Relaxed point defects in MgSi (P21/m)

Each is one defect in a periodic cell, named by the atoms that it adds and removes. Nearby atoms may have rearranged, and its site needn't be the most stable one. Unless it was free, the lattice is the bulk crystal's, which may come from another functional.

Co in place of one Mg atom (CoMg35Si36), relaxed in PBEsol:
72
Lattice="10.3725 0 0.0436 0 10.7507 0 8.86 21.5015 12.13" pbc="T T T"
Mg 3.848 6.271 0.54
Mg 3.82 2.71 0.643
Mg 3.82 9.833 0.643
Mg 8.985 2.695 0.748
Mg 8.985 9.847 0.748
Mg 8.986 6.271 0.768
Si 1.201 6.271 1.524
Si 1.182 9.864 1.532
Si 1.182 13.429 1.532
Si 6.364 6.271 1.614
Si 6.374 9.851 1.593
Si 6.374 13.442 1.593
Si 2.438 4.472 2.458
Si 2.438 8.07 2.458
Si 2.423 11.647 2.481
Si 7.611 8.08 2.593
Si 7.603 11.647 2.582
Si 7.611 15.213 2.593
Mg 4.978 8.107 3.42
Mg 4.975 11.647 3.388
Mg 4.978 15.186 3.42
Mg 10.192 8.145 3.475
Mg 10.173 11.647 3.466
Mg 10.192 15.148 3.475
Mg 12.768 9.91 4.742
Mg 12.768 13.384 4.742
Mg 7.633 17.022 4.725
Mg 12.803 17.022 4.714
Mg 7.608 9.905 4.818
Mg 7.608 13.388 4.818
Si 5.079 17.022 5.558
Si 10.253 17.022 5.631
Si 4.938 13.312 5.684
Si 4.938 20.732 5.684
Si 10.341 13.335 5.78
Si 10.341 20.709 5.78
Si 9.072 15.193 6.571
Si 14.234 15.251 6.567
Si 14.234 18.793 6.567
Si 9.072 18.851 6.571
Si 9.023 22.397 6.679
Si 13.835 22.397 6.748
Co 11.506 22.397 7.155
Mg 6.48 15.232 7.439
Mg 6.48 18.812 7.439
Mg 11.701 15.288 7.493
Mg 11.701 18.756 7.493
Mg 6.39 22.397 7.478
Mg 9.073 17.022 8.759
Mg 14.243 17.022 8.82
Mg 9.044 20.592 8.807
Mg 14.32 20.621 8.79
Mg 9.044 24.203 8.807
Mg 14.32 24.174 8.79
Si 11.644 21.007 9.172
Si 11.644 23.788 9.172
Si 16.814 20.588 9.708
Si 16.814 24.207 9.708
Si 11.631 27.773 9.669
Si 16.813 27.773 9.68
Si 12.758 18.987 10.409
Si 12.758 25.807 10.409
Si 12.904 22.397 10.647
Si 18.04 22.397 10.646
Si 18.042 25.994 10.673
Si 18.042 29.552 10.673
Mg 10.274 22.397 11.393
Mg 10.249 25.928 11.436
Mg 10.249 29.618 11.436
Mg 15.438 22.397 11.524
Mg 15.337 25.989 11.479
Mg 15.337 29.556 11.479

Co in place of one Si atom (CoMg36Si35), relaxed in PBEsol:
72
Lattice="10.3725 0 0.0436 0 10.7507 0 8.86 21.5015 12.13" pbc="T T T"
Mg 9.027 2.78 0.728
Mg 3.792 6.271 0.672
Mg 8.954 6.271 0.695
Mg 9.027 9.762 0.728
Mg 3.8 2.62 0.79
Mg 3.8 9.922 0.79
Si 1.121 6.271 1.505
Si 6.34 6.271 1.584
Si 6.391 9.834 1.596
Si 6.391 13.459 1.596
Si 11.561 9.831 1.678
Si 11.561 13.462 1.678
Co 2.269 11.647 2.183
Si 2.401 4.55 2.49
Si 7.601 4.51 2.55
Si 2.401 7.993 2.49
Si 7.601 8.033 2.55
Si 7.616 11.647 2.524
Mg 4.789 11.647 3.237
Mg 10.234 11.647 3.338
Mg 4.955 8.04 3.394
Mg 10.159 8.032 3.402
Mg 4.955 15.253 3.394
Mg 10.159 15.261 3.402
Mg 12.769 10.052 4.438
Mg 12.769 13.241 4.438
Mg 7.592 9.875 4.718
Mg 7.592 13.418 4.718
Mg 7.586 17.022 4.767
Mg 12.785 17.022 4.785
Si 5.014 9.858 5.545
Si 5.014 13.435 5.545
Si 10.257 13.44 5.597
Si 5.034 17.022 5.645
Si 10.219 17.022 5.647
Si 10.257 20.604 5.597
Si 9.045 11.647 6.557
Si 14.199 11.647 6.554
Si 9.022 15.21 6.579
Si 14.196 15.203 6.587
Si 9.022 18.834 6.579
Si 14.196 18.841 6.587
Mg 6.456 15.201 7.435
Mg 6.456 18.843 7.435
Mg 6.465 22.397 7.403
Mg 11.651 15.213 7.466
Mg 11.651 18.831 7.466
Mg 11.669 22.397 7.452
Mg 9.076 17.022 8.774
Mg 14.243 17.022 8.773
Mg 9.092 20.63 8.788
Mg 14.282 20.613 8.791
Mg 9.092 24.165 8.788
Mg 14.282 24.182 8.791
Si 16.779 17.022 9.624
Si 11.632 20.616 9.715
Si 16.85 20.638 9.7
Si 11.632 24.179 9.715
Si 16.85 24.157 9.7
Si 11.637 27.773 9.681
Si 12.868 18.821 10.637
Si 18.031 18.785 10.598
Si 12.916 22.397 10.573
Si 12.868 25.974 10.637
Si 18.031 26.01 10.598
Si 18.122 22.397 10.687
Mg 15.464 22.397 11.535
Mg 10.201 25.955 11.528
Mg 15.421 25.971 11.496
Mg 10.201 29.591 11.528
Mg 15.421 29.575 11.496
Mg 10.301 22.397 11.65
